Relaxed structures: BaCuTiH6

A uniaxial stress strained BaCuTiH6 along [111]. Positive strain is tensile. The atoms and the rest of the lattice relaxed, so that the only stress is the imposed one.

BaCuTiH6 (F-43m), spin-polarized, relaxed in PBEsol (VASP):
{"group": "F-43m", "cell": {"a": 7.552}, "sites": [["Ba", "4b", 0, 0, 0.5], ["Cu", "4c", 0.25, 0.25, 0.25], ["H", "24g", 0.0069, 0.25, 0.25], ["Ti", "4d", 0.25, 0.25, 0.75]]}

BaCuTiH6 (F-43m), -1% uniaxial strain along [111], spin-polarized, relaxed in PBEsol (VASP):
{"group": "R3m", "cell": {"a": 5.369, "c": 12.95}, "sites": [["Ba", "3a", 0, 0, 0.4999], ["Cu", "3a", 0, 0, 0.7498], ["H", "9b", 0.0196, 0.5098, 0.4996], ["H", "9b", 0.1686, 0.3372, 0.3356], ["Ti", "3a", 0, 0, 0.2449]]}

BaCuTiH6 (F-43m), -0.5% uniaxial strain along [111], spin-polarized, relaxed in PBEsol (VASP):
{"group": "R3m", "cell": {"a": 5.351, "c": 13.016}, "sites": [["Ba", "3a", 0, 0, 0.4994], ["Cu", "3a", 0, 0, 0.7481], ["H", "9b", 0.0201, 0.51, 0.5003], ["H", "9b", 0.1684, 0.3368, 0.3355], ["Ti", "3a", 0, 0, 0.2452]]}

BaCuTiH6 (F-43m), +0.5% uniaxial strain along [111], spin-polarized, relaxed in PBEsol (VASP):
{"group": "R3m", "cell": {"a": 5.32, "c": 13.146}, "sites": [["Ba", "3a", 0, 0, 0.5002], ["Cu", "3a", 0, 0, 0.752], ["H", "9b", 0.167, 0.334, 0.8294], ["H", "9b", 0.1751, 0.3503, 0.3349], ["Ti", "3a", 0, 0, 0.255]]}

BaCuTiH6 (F-43m), +1% uniaxial strain along [111], spin-polarized, relaxed in PBEsol (VASP):
{"group": "R3m", "cell": {"a": 5.313, "c": 13.212}, "sites": [["Ba", "3a", 0, 0, 0.5001], ["Cu", "3a", 0, 0, 0.7514], ["H", "9b", 0.1672, 0.3344, 0.8295], ["H", "9b", 0.1752, 0.3504, 0.3349], ["Ti", "3a", 0, 0, 0.2552]]}

BaCuTiH6 (F-43m), +1% uniaxial strain along [111], other dimensions held, spin-polarized, relaxed in PBEsol (VASP):
{"group": "R3m", "cell": {"a": 5.34, "c": 13.212}, "sites": [["Ba", "3a", 0, 0, 0.4997], ["Cu", "3a", 0, 0, 0.2482], ["H", "9b", 0.0009, 0.5004, 0.5038], ["H", "9b", 0.016, 0.508, 0.9985], ["Ti", "3a", 0, 0, 0.7452]]}
